Relaxed surfaces of Zr4Pt2O (Fd-3m)

Miller indices refer to the conventional cell with roughly a = 12.5 Å. A slab's termination, or an adsorbate's site, needn't be the most stable one. Unless it was free, the lattice is the bulk crystal's, which may come from another functional.

A (331) slab (16 O, 32 Pt and 64 Zr atoms), relaxed in r2SCAN with the first 46 atoms held:
112
Lattice="8.8599 0 0 4.4299 19.3096 0 0 0 26.3638" pbc="T T F"
Pt 3.915 4.727 11.177
Pt 9.374 4.727 11.177
Zr 6.645 4.341 11.268
Zr 4.999 16.391 11.288
Zr 8.291 16.391 11.288
Zr 3.861 10.032 11.617
Zr 9.429 10.032 11.617
Zr 4.43 2.033 11.812
Zr 8.86 2.033 11.812
Zr 6.645 11.687 11.812
O 11.075 11.687 11.812
Zr 3.861 13.342 12.007
Zr 9.429 13.342 12.007
Zr 4.999 6.983 12.336
Zr 8.291 6.983 12.336
Pt 9.374 18.647 12.447
Pt 12.775 18.647 12.447
Zr 6.645 19.034 12.356
Pt 6.645 9.111 12.948
Pt 2.215 8.402 13.115
Zr 11.075 15.985 13.074
Zr 2.215 5.59 13.249
O 6.645 5.59 13.249
O 4.43 15.244 13.249
O 8.86 15.244 13.249
Pt 2.215 2.777 13.383
Zr 6.645 14.504 13.424
Pt 6.645 2.069 13.55
Zr 11.075 11.455 14.142
Pt 4.945 11.841 14.051
Pt 8.345 11.841 14.051
Zr 4.999 4.196 14.162
Zr 8.291 4.196 14.162
Zr 4.999 17.146 14.492
Zr 8.291 17.146 14.492
Zr 4.43 9.147 14.686
Zr 8.86 9.147 14.686
O 6.645 18.801 14.686
Zr 11.075 18.801 14.686
Zr 0.569 1.147 14.881
Zr 3.861 1.147 14.881
Zr 6.645 6.839 15.23
Zr 3.861 14.098 15.21
Zr 9.429 14.098 15.21
Pt 3.915 6.452 15.321
Pt 9.374 6.452 15.321
Pt 6.645 8.287 7.744
Zr 6.645 10.906 7.713
Zr 6.645 0.179 7.845
O 4.773 1.039 7.824
O 8.516 1.039 7.824
O 11.075 10.322 7.912
Pt 2.215 6.887 8.04
Zr 6.645 16.658 8.425
Zr 3.842 9.196 8.483
Zr 9.448 9.196 8.483
Pt 4.012 16.894 8.558
Pt 9.278 16.894 8.558
Zr 5.086 2.863 8.755
Zr 8.204 2.863 8.755
O 6.645 4.551 8.94
Zr 2.215 4.442 8.975
Zr 4.471 14.211 8.963
Zr 8.818 14.211 8.963
Zr 5.035 6.144 9.061
Zr 8.255 6.144 9.061
Zr 5.037 19.246 9.344
Zr 8.253 19.246 9.344
Zr 11.075 11.792 9.456
Pt 4.932 11.562 9.591
Pt 8.358 11.562 9.591
Pt 2.215 1.961 10.118
Zr 6.645 8.79 10.232
O 4.43 8.1 10.383
O 8.859 8.1 10.383
Pt 11.075 14.832 10.371
Zr 11.075 17.717 10.384
O 6.645 17.762 10.44
Pt 6.645 1.203 10.55
Zr 2.215 7.365 10.579
Pt 6.645 14.25 10.581
Zr 2.215 3.778 15.911
Pt 11.075 16.246 15.922
Zr 6.645 12.782 16.015
O 4.41 3.05 16.102
O 8.88 3.05 16.102
O 11.075 12.708 16.064
Pt 6.645 15.622 16.151
Zr 6.645 2.297 16.277
Pt 6.645 9.853 16.455
Pt 2.215 9.136 16.576
Pt 9.327 18.948 16.846
Pt 12.822 18.948 16.846
Zr 3.839 11.249 17.013
Zr 9.45 11.249 17.013
Zr 6.645 18.675 16.98
Zr 5.033 4.97 17.394
Zr 8.257 4.97 17.394
Zr 2.215 6.614 17.585
O 6.645 6.613 17.56
Zr 4.417 16.264 17.561
Zr 8.873 16.264 17.561
Zr 4.99 8.186 17.684
Zr 8.3 8.186 17.684
Zr 0.514 1.928 18.02
Zr 3.916 1.928 18.02
Pt 4.889 13.544 17.959
Pt 8.401 13.544 17.959
Zr 11.075 13.769 18.068
Pt 2.215 4.042 18.478
Pt 6.645 3.146 18.691
Zr 6.645 11.384 18.652

A (211) slab (16 O, 32 Pt and 64 Zr atoms), relaxed in r2SCAN with the first 48 atoms held:
112
Lattice="8.8599 0 0 0 21.7021 0 0 0 25.2305" pbc="T T F"
Zr 6.645 4.056 10.715
Zr 6.645 20.333 10.715
Zr 0.569 5.865 11.008
Zr 3.861 5.865 11.008
Zr 0.569 11.291 11.008
Zr 3.861 11.291 11.008
Pt 0.515 20.104 11.039
Pt 3.915 20.104 11.039
O 0 3.617 11.336
O 4.43 3.617 11.336
Zr 0 14.468 11.336
Zr 4.43 14.468 11.336
Pt 4.945 8.832 11.634
Pt 8.345 8.832 11.634
Zr 4.999 1.369 11.665
Zr 8.291 1.369 11.665
Zr 4.999 17.646 11.665
Zr 8.291 17.646 11.665
Zr 2.215 3.178 11.958
Zr 2.215 8.603 11.958
Pt 2.215 16.067 12.021
Zr 2.215 0 12.615
O 6.645 0 12.615
Pt 6.645 6.056 12.615
O 2.215 10.851 12.615
Zr 6.645 10.851 12.615
Pt 6.645 15.646 12.615
Pt 2.215 5.636 13.209
Zr 2.215 13.099 13.273
Zr 2.215 18.525 13.273
Zr 4.999 4.056 13.565
Zr 8.291 4.056 13.565
Pt 4.945 12.87 13.597
Pt 8.345 12.87 13.597
Zr 4.999 20.333 13.565
Zr 8.291 20.333 13.565
Zr 0 7.234 13.894
Zr 4.43 7.234 13.894
O 0 18.085 13.894
O 4.43 18.085 13.894
Pt 0.515 1.598 14.191
Pt 3.915 1.598 14.191
Zr 0.569 10.412 14.223
Zr 3.861 10.412 14.223
Zr 0.569 15.837 14.223
Zr 3.861 15.837 14.223
Zr 6.645 1.369 14.516
Zr 6.645 17.646 14.516
Zr 6.645 3.467 7.624
Pt 2.215 19.628 7.78
O 2.215 3.809 7.941
Pt 6.645 20.537 8.03
Zr 2.215 5.822 8.353
Zr 5.011 18.425 8.419
Zr 8.279 18.425 8.419
Zr 2.215 11.202 8.524
Zr 4.958 13.13 8.55
Zr 8.332 13.13 8.55
Pt 5.094 5.55 8.663
Pt 8.196 5.55 8.663
O 4.449 10.842 8.762
O 8.841 10.842 8.762
Zr 0.312 21.472 8.772
Zr 4.118 21.472 8.772
Zr 0.593 3.172 9.102
Zr 3.837 3.172 9.102
Zr 0.576 8.65 9.136
Zr 3.854 8.65 9.136
Zr 6.645 10.451 9.212
Pt 6.645 1.509 9.342
Pt 0.468 16.065 9.271
Pt 3.961 16.065 9.271
Zr 6.645 15.807 9.374
Zr 6.645 7.389 9.91
Pt 2.215 13.456 9.914
Zr 2.215 18.213 9.949
Pt 2.215 1.206 10.095
O 2.215 7.255 10.073
O 6.645 18.081 10.099
Pt 6.645 12.821 10.599
Pt 6.645 8.897 14.446
O 6.645 3.617 15.138
Pt 2.215 8.436 15.075
O 2.215 14.462 15.124
Pt 2.215 20.427 15.201
Zr 2.215 3.451 15.318
Zr 6.645 14.272 15.285
Pt 6.645 20.315 15.748
Pt 0.494 5.574 16.003
Pt 3.935 5.574 16.003
Zr 6.645 5.92 16.012
Zr 6.645 11.28 16.002
Zr 0.661 12.99 16.106
Zr 3.769 12.99 16.106
Zr 0.495 18.52 16.064
Zr 3.935 18.52 16.064
Zr 0.348 0.246 16.45
Zr 4.082 0.246 16.45
O 0.034 10.857 16.487
O 4.396 10.857 16.487
Pt 5.087 16.098 16.513
Pt 8.203 16.098 16.513
Zr 5.026 3.248 16.803
Zr 8.263 3.248 16.803
Zr 5.048 8.666 16.772
Zr 8.242 8.666 16.772
Zr 2.215 15.853 16.878
Zr 2.215 10.349 16.979
Pt 6.645 1.14 17.194
Zr 2.215 7.162 17.362
O 6.645 7.517 17.393
Pt 2.215 2.061 17.5

A (511) slab (20 O, 40 Pt and 80 Zr atoms), relaxed in r2SCAN with the first 46 atoms held:
140
Lattice="8.8599 0 0 -4.4299 23.0186 0 0 0 26.664" pbc="T T F"
Zr 2.215 0.645 11.247
Pt 2.215 16.228 11.23
Zr -3.861 20.766 11.264
Zr -0.569 20.766 11.264
Pt -0.515 5.214 11.37
Pt 4.945 5.214 11.37
Zr 2.215 18.963 11.59
Zr 0.569 11.388 11.866
Zr 3.861 11.388 11.866
Pt -2.215 16.03 11.93
O 2.215 7.247 12.323
Zr 6.645 7.247 12.323
O 0 18.756 12.323
O 4.43 18.756 12.323
Pt 2.215 21.481 12.715
Zr 0.569 3.105 12.779
Zr 3.861 3.105 12.779
Zr -2.215 18.549 13.055
Pt -0.515 9.279 13.276
Pt 4.945 9.279 13.276
Zr 2.215 13.848 13.399
Zr 0.569 16.746 13.382
Zr 3.861 16.746 13.382
Pt -2.215 21.283 13.416
Zr 0 0 13.528
Zr 4.43 0 13.528
Zr -2.215 11.509 13.528
O 2.215 11.509 13.528
Pt 6.645 1.735 13.641
Zr 0.569 6.273 13.675
Zr 3.861 6.273 13.675
Zr 2.215 9.171 13.658
Pt -0.515 13.74 13.781
Pt 4.945 13.74 13.781
Zr 6.645 4.47 14.002
Pt 2.215 1.537 14.341
Zr 0.569 19.913 14.278
Zr 3.861 19.913 14.278
O 0 4.263 14.734
O 4.43 4.263 14.734
Zr -2.215 15.772 14.734
O 2.215 15.772 14.734
Pt 6.645 6.988 15.127
Zr 0.569 11.631 15.19
Zr 3.861 11.631 15.19
Zr 2.215 4.056 15.466
Zr 2.215 13.317 7.694
O -0.102 1.353 7.809
O 4.532 1.353 7.809
O -2.215 13.252 7.87
Zr -0.218 9.097 8.107
Zr 4.648 9.097 8.107
Zr 6.645 1.392 8.182
Pt 2.215 4.781 8.37
Pt 6.645 3.967 8.606
Zr 2.215 17.483 8.604
Zr -3.809 22.618 8.569
Zr -0.62 22.618 8.569
Pt 2.215 7.761 8.725
Zr -0.61 12.291 8.737
Zr 5.04 12.291 8.737
Zr -2.215 15.199 8.701
Zr -0.296 5.916 8.802
Zr 4.726 5.916 8.802
Pt 0.68 15.23 8.784
Pt 3.75 15.23 8.784
Zr -2.215 19.682 8.751
O -2.215 17.484 8.941
Pt 0.623 19.735 9.129
Pt 3.807 19.735 9.129
Zr 0.573 2.748 9.226
Zr 3.857 2.748 9.226
Pt 6.645 7.748 9.297
Zr 2.215 10.569 9.27
O 0.021 10.259 9.94
O 4.409 10.259 9.94
Zr 2.215 21.841 9.852
O -2.215 21.662 9.967
Zr -0.533 17.551 10.315
Zr 4.963 17.551 10.315
Pt 2.215 13.024 10.368
Zr 6.645 10.066 10.597
Pt 4.893 0.744 10.939
Pt 8.397 0.744 10.939
Zr 2.215 5.265 10.938
Zr 6.645 2.968 11.04
Zr 0.585 8.22 10.974
Zr 3.844 8.22 10.974
O 2.215 2.955 11.139
Pt -2.215 12.664 11.086
Zr -0.11 14.456 11.159
Zr 4.54 14.456 11.159
Pt -0.538 17.803 15.629
Pt 4.968 17.803 15.629
Zr 4.993 2.268 15.763
Zr 8.297 2.268 15.763
Zr 2.215 22.375 15.814
Pt 2.215 6.77 15.942
Zr -0.085 8.566 15.855
Zr 4.515 8.566 15.855
O 2.215 20.087 15.915
Zr 0.573 14.812 16.049
Zr 3.857 14.812 16.049
Zr -2.215 20.054 16.01
Zr 2.215 17.722 16.117
Pt 6.645 10.311 16.219
Pt -3.934 22.308 16.159
Pt -0.496 22.308 16.159
Zr -2.215 12.957 16.457
Zr -0.52 5.464 16.738
Zr 4.95 5.464 16.738
O 6.645 1.333 17.046
Pt 2.215 9.807 16.951
O 0.009 12.804 17.055
O 4.421 12.804 17.055
Zr 2.215 1.202 17.298
Zr 2.215 12.354 17.578
Zr 0.568 20.215 17.68
Zr 3.862 20.215 17.68
Pt -2.215 15.241 17.825
Pt 0.657 3.346 17.922
Pt 3.773 3.346 17.922
O 6.645 5.513 18.109
Pt 0.565 7.818 18.236
Pt 3.865 7.818 18.236
Zr -0.314 17.1 18.239
Zr 4.744 17.1 18.239
Zr 6.645 3.273 18.257
Zr 6.645 7.679 18.295
Zr -0.444 10.526 18.274
Zr 4.874 10.526 18.274
Pt 2.215 15.278 18.289
Zr 5.047 0.391 18.433
Zr 8.243 0.391 18.433
Zr 2.215 5.586 18.483
Pt -2.215 19.133 18.491
Pt 2.215 18.26 18.672
Zr -0.129 13.876 18.905
Zr 4.559 13.876 18.905
Zr -2.215 21.661 18.879

A (110) slab (12 O, 24 Pt and 48 Zr atoms), relaxed in r2SCAN with the first 28 atoms held:
84
Lattice="8.8599 0 0 0 12.5297 0 0 0 26.6441" pbc="T T F"
Zr 4.999 4.699 11.93
Zr 8.291 4.699 11.93
Zr 0.569 7.831 11.93
Zr 3.861 7.831 11.93
Pt 2.215 0.364 11.985
Pt 6.645 12.166 11.985
Zr 2.215 3.132 12.499
O 6.645 3.132 12.499
O 2.215 9.397 12.499
Zr 6.645 9.397 12.499
Pt 2.215 5.901 13.014
Pt 6.645 6.629 13.014
Zr 4.999 1.566 13.068
Zr 8.291 1.566 13.068
Zr 0.569 10.964 13.068
Zr 3.861 10.964 13.068
O 0 0 14.714
O 4.43 0 14.714
Zr 2.215 0.761 14.714
Pt 0.515 3.496 14.714
Pt 3.915 3.496 14.714
Zr 6.645 3.894 14.714
Zr 0 6.265 14.714
Zr 4.43 6.265 14.714
Zr 2.215 8.636 14.714
Pt 4.945 9.033 14.714
Pt 8.345 9.033 14.714
Zr 6.645 11.769 14.714
Zr 4.972 1.664 7.65
Zr 8.318 1.664 7.65
Zr 0.542 10.866 7.65
Zr 3.888 10.866 7.65
Pt 2.215 5.685 7.73
Pt 6.645 6.845 7.73
Zr 2.215 3.022 8.072
O 6.645 3.12 8.087
O 2.215 9.409 8.087
Zr 6.645 9.508 8.072
Pt 2.215 0.332 8.263
Pt 6.645 12.198 8.263
Zr 5.023 4.703 8.612
Zr 8.267 4.703 8.612
Zr 0.593 7.826 8.612
Zr 3.837 7.826 8.612
Zr 0 0 10.209
Zr 4.43 0 10.209
Zr 6.645 2.343 10.283
Pt 0.572 2.811 10.337
Pt 3.858 2.811 10.337
Zr 2.215 5.535 10.294
O 0 6.265 10.298
O 4.43 6.265 10.298
Zr 6.645 6.995 10.294
Pt 5.002 9.719 10.337
Pt 8.288 9.719 10.337
Zr 2.215 10.186 10.283
Pt 2.215 5.856 16.303
Pt 6.645 6.674 16.303
Zr 4.993 1.558 16.366
Zr 8.297 1.558 16.366
Zr 0.563 10.972 16.366
Zr 3.867 10.972 16.366
Zr 2.215 3.14 16.926
O 6.645 3.119 16.891
O 2.215 9.41 16.891
Zr 6.645 9.39 16.926
Pt 2.215 0.316 17.536
Pt 6.645 12.214 17.536
Zr 5.028 4.726 17.554
Zr 8.262 4.726 17.554
Zr 0.598 7.803 17.554
Zr 3.832 7.803 17.554
Pt 0.434 2.675 18.893
Pt 3.996 2.675 18.893
O 0 6.265 18.896
O 4.43 6.265 18.896
Pt 4.864 9.855 18.893
Pt 8.426 9.855 18.893
Zr 2.215 5.509 19.028
Zr 6.645 7.021 19.028
Zr 0 0 19.139
Zr 4.43 0 19.139
Zr 6.645 2.501 19.088
Zr 2.215 10.029 19.088

A (531) slab (20 O, 40 Pt and 80 Zr atoms), relaxed in r2SCAN with the first 56 atoms held:
140
Lattice="15.3457 0 0 -2.5576 15.1311 0 0 0 26.1805" pbc="T T F"
Zr 1.9 12.327 11.124
Pt 2.558 7.218 11.244
Zr 5.115 2.162 11.268
O 12.788 2.162 11.268
Zr 3.836 9.727 11.268
Zr 11.509 9.727 11.268
Pt 5.115 12.236 11.292
Zr 5.773 7.127 11.411
Pt 10.825 7.018 11.613
Zr 1.9 1.951 11.654
Zr 11.181 3.817 11.669
Pt 9.249 13.93 11.736
Zr -0.95 13.773 11.911
Zr 3.508 4.817 12.213
Zr 8.623 8.573 12.198
Pt 1.576 14.834 12.228
O 1.279 4.107 12.327
O 8.952 4.107 12.327
O 0 11.673 12.327
Zr 7.673 11.673 12.327
Zr 14.396 3.397 12.441
Pt 13.77 8.511 12.426
Zr 6.723 14.773 12.455
Zr 0.95 9.573 12.742
Pt 6.097 9.415 12.918
Pt 7.079 1.197 13.041
Zr 6.723 4.397 12.985
Zr 0.657 6.263 13
Zr 12.131 1.087 13.242
Pt 0 0.996 13.41
O 5.115 6.052 13.386
Zr 12.788 6.052 13.386
Pt 10.23 11.109 13.362
Zr 3.836 13.618 13.386
Zr 11.509 13.618 13.386
Zr 13.445 11.018 13.529
Pt 3.152 10.908 13.731
Zr 9.573 5.842 13.772
Zr 3.508 7.708 13.787
Pt 4.134 2.69 13.854
Zr 9.28 2.532 14.029
Pt 11.806 3.594 14.346
Zr 11.181 8.708 14.331
Zr 0.95 12.463 14.316
Zr 2.558 0.432 14.445
O 10.23 0.432 14.445
O 1.279 7.998 14.445
O 8.952 7.998 14.445
Pt 6.097 12.402 14.544
Zr 1.607 3.532 14.573
Zr 6.723 7.288 14.559
Zr 8.623 13.463 14.86
Pt -1.576 13.306 15.036
Zr -0.95 8.288 15.103
Zr 8.33 10.153 15.118
Pt -0.594 5.087 15.159
Pt 9.084 5.976 8.008
Zr 8.667 0.82 8.173
Pt 14.099 0.577 8.311
Zr 7.469 3.821 8.275
Zr 6.743 7.186 8.301
O -1.294 11.832 8.253
Zr 12.099 10.988 8.352
Zr 0.837 12.106 8.365
Zr 1.085 1.919 8.645
Pt 6.152 1.5 8.813
Zr 4.148 11.568 8.778
Zr -1.823 13.839 8.832
Pt 4.637 8.709 8.915
Zr 10.2 13.416 9.039
Pt 10.199 3.368 9.14
Zr 3.739 6.032 9.135
Zr 9.593 8.461 9.091
Pt 12.452 8.546 9.102
Zr 11.614 5.927 9.164
O 2.496 13.266 9.207
Zr 13.373 3.109 9.31
Zr 1.036 15.126 9.475
Pt 3.21 3.328 9.642
Zr 6.992 13.204 9.574
Pt 1.641 9.859 9.75
Zr 6.801 9.976 9.798
Pt 9.292 11.026 9.966
Zr 11.136 0.95 10.121
Zr 0.899 4.652 10.147
Zr -0.21 7.808 10.122
Zr 4.12 14.51 10.197
O 8.933 0.242 10.267
O 1.327 0.293 10.288
Pt 5.923 4.705 10.265
O 7.664 7.784 10.292
Zr -0.967 10.949 10.392
Zr 8.611 5.66 10.627
Pt 13.77 5.47 10.762
Zr 14.382 0.541 10.92
Zr 8.317 2.379 10.909
Pt 12.049 12.594 10.907
Pt 2.545 14.96 15.308
Zr 6.37 2.324 15.422
Zr 4.445 4.942 15.495
O 12.784 9.975 15.513
Zr 5.018 10.044 15.631
Zr 14.008 2.406 15.665
Pt 7.812 4.99 15.702
Zr 5.807 14.879 15.675
Zr 11.202 11.603 15.847
Pt 10.823 14.781 15.808
Pt 11.787 6.627 15.928
Zr 1.845 9.749 15.927
Zr 1.653 6.419 16.189
Pt 4.224 7.525 16.356
Zr 11.136 1.177 16.498
O 2.427 4.347 16.525
O 8.924 11.894 16.474
Zr 3.448 12.557 16.507
Pt 1.12 1.294 16.629
O 1.251 11.887 16.58
Zr 10.61 4.269 16.651
Zr 9.327 7.446 16.713
Zr -0.89 11.227 16.738
Pt 8.669 2.208 16.795
Pt 7.034 8.955 17.092
Zr 3.612 2.178 17.163
Zr 6.671 12.325 17.234
Zr 0.774 14.07 17.24
Zr 12.109 8.945 17.436
Pt 5.819 3.687 17.527
Zr 13.866 5.89 17.485
O 5.003 13.738 17.456
Zr 12.879 14.051 17.472
Zr 6.362 6.369 17.617
Pt -0.458 8.517 17.581
Zr 0.691 3.656 17.663
Zr 6.184 0.28 17.852
Pt 12.961 3.309 17.854
Zr 9.515 13.487 17.908
Zr 9.253 10.326 18.07
O 4.188 0.536 18.319
O 10.25 8.551 18.294
Pt 11.691 11.834 18.356

A (311) slab (12 O, 24 Pt and 48 Zr atoms), relaxed in r2SCAN with the first 33 atoms held:
84
Lattice="8.8599 0 0 -4.4299 14.6924 0 0 0 26.0776" pbc="T T F"
Zr 2.215 1.011 11.022
O 2.215 3.339 11.278
Zr 6.645 3.339 11.278
O 0 10.685 11.278
O 4.43 10.685 11.278
Zr 2.215 5.667 11.534
Pt -0.515 5.498 11.893
Pt 4.945 5.498 11.893
Zr 0.569 8.529 11.993
Zr 3.861 8.529 11.993
Zr -2.215 10.361 11.966
Pt 2.215 13.31 12.113
Pt -2.215 12.999 12.771
Zr 0.569 3.186 12.937
Zr 3.861 3.186 12.937
Zr 0 0 13.167
Zr 4.43 0 13.167
Zr -2.215 7.346 13.167
O 2.215 7.346 13.167
Zr 0.569 11.506 13.396
Zr 3.861 11.506 13.396
Pt 6.645 1.693 13.563
Pt 2.215 1.383 14.221
Zr 0.569 6.163 14.341
Zr 3.861 6.163 14.341
Zr 6.645 4.332 14.367
Pt -0.515 9.195 14.44
Pt 4.945 9.195 14.44
Zr 2.215 9.025 14.8
O 0 4.007 15.056
O 4.43 4.007 15.056
Zr -2.215 11.353 15.056
O 2.215 11.353 15.056
Zr 2.215 10.069 7.597
O -0.133 2.397 7.795
O 4.563 2.397 7.795
O -2.215 10.326 7.89
Zr -2.215 12.376 7.948
Zr 0.584 0.531 8.231
Zr 3.846 0.531 8.231
Zr 6.645 2.506 8.226
Pt 0.634 12.222 8.311
Pt 3.796 12.222 8.311
Pt 2.215 5.481 8.779
Zr -0.597 9.939 9.157
Zr 5.027 9.939 9.157
Pt 6.645 5.054 9.375
Zr -0.07 6.731 9.38
Zr 4.5 6.731 9.38
Zr 2.215 14.179 9.351
Zr 0.584 3.45 9.476
Zr 3.846 3.45 9.476
O -2.215 14.027 9.454
Pt 2.215 8.419 9.651
Pt -2.215 8.065 10.399
Zr 2.215 11.048 10.605
Zr -3.856 12.866 10.598
Zr -0.574 12.866 10.598
Pt 4.894 1.181 10.758
Pt 8.396 1.181 10.758
Zr 2.215 13.656 15.294
Pt -3.917 13.56 15.622
Pt -0.513 13.56 15.622
Zr -0.544 1.837 15.712
Zr 4.974 1.837 15.712
Zr 2.215 3.739 15.851
Pt 6.645 6.545 15.891
Pt 2.215 6.528 16.487
O 6.645 0.667 16.79
Zr 0.561 11.248 16.783
Zr 3.869 11.248 16.783
Zr -0.248 8.102 16.919
Zr 4.678 8.102 16.919
Zr 2.215 0.541 17.055
Zr -0.543 4.767 17.14
Zr 4.973 4.767 17.14
Pt -2.215 10.065 17.381
Pt 2.215 9.247 17.515
Pt 0.689 2.559 17.97
Pt 3.741 2.559 17.97
Zr 0.632 14.175 18.037
Zr 3.798 14.175 18.037
Zr -2.215 12.489 18.194
Zr 6.645 2.285 18.314

A (531) slab (20 O, 40 Pt and 80 Zr atoms), relaxed in r2SCAN with the first 55 atoms held:
140
Lattice="15.3457 0 0 -2.5576 15.1311 0 0 0 25.6044" pbc="T T F"
Zr -1.607 12.031 10.949
Pt 9.249 3.162 10.979
Zr 8.623 8.276 10.964
Zr 0 0 11.078
O 7.673 0 11.078
O -1.279 7.566 11.078
O 6.394 7.566 11.078
Zr 14.396 3.1 11.206
Zr 4.165 6.855 11.191
Pt 3.539 11.97 11.177
Zr 6.065 13.031 11.493
Zr 11.838 7.855 11.736
Pt 11.212 12.873 11.669
Pt 12.194 4.655 11.792
Zr 5.773 9.721 11.751
Zr 1.9 4.545 11.993
Zr 3.836 1.945 12.137
Zr 11.509 1.945 12.137
Zr 2.558 9.511 12.137
O 10.23 9.511 12.137
Pt 0 14.568 12.113
Pt 5.115 4.454 12.161
Zr 3.215 14.477 12.28
Zr -0.657 9.301 12.523
Zr 8.623 11.166 12.537
Pt 8.267 14.367 12.482
Pt 9.249 6.149 12.605
Zr -0.95 5.991 12.78
Zr 8.623 0.791 13.067
Pt 1.576 7.052 13.097
Zr 0.95 12.166 13.082
O 0 3.891 13.196
Zr 7.673 3.891 13.196
O -1.279 11.456 13.196
O 6.394 11.456 13.196
Pt 13.77 0.729 13.295
Zr 6.723 6.991 13.324
Zr 11.838 10.746 13.309
Zr 0.95 1.791 13.611
Pt 6.097 1.633 13.787
Pt 4.521 8.546 13.91
Zr 4.165 11.746 13.854
Zr -1.9 13.612 13.869
Zr 9.573 8.436 14.111
Pt 10.23 3.328 14.23
Zr 3.836 5.836 14.255
Zr 11.509 5.836 14.255
Pt 12.788 8.345 14.279
O 2.558 13.402 14.255
Zr 10.23 13.402 14.255
Zr 13.445 3.236 14.398
Pt 3.152 3.127 14.6
Zr 7.016 13.192 14.641
Pt 1.576 10.039 14.723
Zr 0.95 15.057 14.655
Zr 11.474 0.072 7.688
Pt 2.438 12.332 7.722
Zr 8.952 9.468 7.936
Zr -0.757 11.961 7.853
Pt 9.34 12.292 7.851
Pt 0.411 7.07 7.996
Zr 2.545 1.574 8.144
O 10.258 1.881 8.071
Zr 1.459 9.768 8.139
Zr 3.071 6.611 8.172
Zr 14.704 1.538 8.368
Zr 8.613 3.328 8.439
Zr 11.715 13.232 8.519
Pt 8.382 6.863 8.552
Pt 6.677 13.339 8.705
Pt -1.155 14.402 8.832
Zr 0.919 4.335 8.883
Zr 6.084 8.128 8.896
Zr 4.782 11.293 8.864
Zr 11.852 3.047 9.023
O 14.069 3.68 8.959
O 12.864 11.255 9.006
Zr 4.161 14.384 9.049
O 6.498 3.682 9.172
Pt 11.13 8.073 9.162
Zr 13.698 9.168 9.344
Zr 4.313 3.965 9.489
Pt 3.598 8.914 9.538
Zr 13.494 5.83 9.581
Pt 4.538 0.76 9.78
Pt 12.788 0.64 9.931
Zr 9.508 0.688 9.861
Zr 10.314 5.547 9.901
Pt 7.579 10.698 9.867
Zr 1.283 13.189 9.873
O 2.571 5.59 10.044
Zr 10.912 10.598 10.068
Zr 8.991 13.26 10.176
Zr 7.009 5.417 10.339
Pt 1.615 2.231 10.529
Zr 0.898 7.259 10.453
Pt 0.588 10.527 10.496
Zr 6.704 2.083 10.61
Zr 6.695 9.897 14.908
Zr 0.898 4.658 15.159
Pt 9.302 10.916 15.193
O 1.273 0.166 15.31
O 8.951 0.21 15.263
Zr 11.21 1.027 15.321
Zr 0.19 7.75 15.264
O 7.68 7.803 15.253
Zr -0.996 10.811 15.442
Zr 4.189 14.656 15.424
Pt 6.073 4.68 15.521
Zr 8.605 5.613 15.885
Pt 12.179 12.554 15.982
Zr 14.331 0.36 16.065
Zr 8.412 2.395 16.097
Pt 13.532 5.671 16.09
Zr 5.135 2.265 16.35
O 12.785 2.279 16.301
Zr 2.003 12.342 16.251
Pt 5.161 12.214 16.367
Zr 5.736 7.142 16.457
Pt 10.903 7.21 16.477
Zr 3.687 9.616 16.472
Zr 11.474 9.916 16.504
Zr 1.853 1.803 16.737
Zr 11.239 3.936 16.73
Pt 2.549 7.124 16.687
Pt 9.16 14.011 16.68
Zr -0.851 13.565 16.9
O 9.216 4.029 17.119
Pt 13.74 8.389 17.059
Zr 14.538 3.208 17.226
Zr 3.267 4.685 17.196
Zr 8.631 8.441 17.233
Pt 1.434 15.087 17.174
O 0.172 11.674 17.258
Zr 7.896 11.703 17.311
O 1.265 3.977 17.368
Zr 6.654 14.729 17.36
Pt 6.246 9.587 17.546
Zr 0.713 9.647 17.691
Zr 0.15 6.158 17.838

A (311) slab (12 O, 24 Pt and 48 Zr atoms), relaxed in r2SCAN with the first 34 atoms held:
84
Lattice="8.8599 0 0 -4.4299 14.6924 0 0 0 26.2138" pbc="T T F"
Pt 2.215 1.383 11.158
Zr 6.645 4.332 11.304
Zr 0.569 6.163 11.278
Zr 3.861 6.163 11.278
Pt -0.515 9.195 11.377
Pt 4.945 9.195 11.377
Zr 2.215 9.025 11.737
O 0 4.007 11.993
O 4.43 4.007 11.993
Zr -2.215 11.353 11.993
O 2.215 11.353 11.993
Zr 2.215 13.681 12.249
Pt -3.915 13.512 12.608
Pt -0.515 13.512 12.608
Zr 4.999 1.851 12.708
Zr 8.291 1.851 12.708
Zr 2.215 3.682 12.681
Pt 6.645 6.631 12.828
Pt 2.215 6.321 13.486
Zr 0.569 11.2 13.652
Zr 3.861 11.2 13.652
Zr 2.215 0.668 13.882
O 6.645 0.668 13.882
Zr 0 8.014 13.882
Zr 4.43 8.014 13.882
Zr -0.569 4.828 14.111
Zr 4.999 4.828 14.111
Pt -2.215 9.707 14.278
Pt 2.215 9.397 14.936
Zr -2.215 12.346 15.082
Zr 0.569 14.177 15.056
Zr 3.861 14.177 15.056
Pt 0.515 2.516 15.155
Pt 3.915 2.516 15.155
Zr -0.477 12.907 7.65
Zr 4.907 12.907 7.65
Pt 4.995 0.983 7.933
Pt 8.295 0.983 7.933
Zr 2.215 10.911 7.937
Zr 2.215 1.191 7.966
Zr 6.645 3.249 8.112
O -0.013 10.645 8.216
O 4.443 10.645 8.216
O 2.215 3.301 8.452
Zr 2.215 5.535 8.649
Zr -2.215 10.333 8.722
Zr 0.595 8.521 8.948
Zr 3.835 8.521 8.948
Pt 2.215 13.359 8.866
Pt -0.659 5.44 8.996
Pt 5.088 5.44 8.996
Pt -2.215 12.937 9.631
Zr 0.519 3.157 9.828
Zr 3.911 3.157 9.828
Zr -2.215 7.467 9.941
O 2.215 7.304 10.108
Zr -4.38 14.657 10.187
Zr -0.05 14.657 10.187
Pt 6.645 1.726 10.419
Zr 0.543 11.496 10.38
Zr 3.887 11.496 10.38
Zr 6.645 2.337 15.546
O 6.645 4.675 15.735
O 0.007 12.033 15.727
O 4.423 12.033 15.727
Zr 2.215 4.534 15.926
Zr 6.645 7.089 16.198
Pt 0.551 6.782 16.262
Pt 3.879 6.782 16.262
Zr 2.215 11.659 16.38
Zr -0.602 9.898 16.585
Zr 5.032 9.898 16.585
Pt -2.215 14.466 16.772
O -2.215 8.849 17.327
Pt 2.215 14.351 17.296
Zr -0.587 4.599 17.422
Zr 5.017 4.599 17.422
Zr 2.215 8.569 17.444
Zr 0.354 1.567 17.602
Zr 4.075 1.567 17.602
Zr -0.283 12.915 17.733
Zr 4.713 12.915 17.733
Pt 6.645 2.559 18.181
Pt 2.215 3.543 18.31
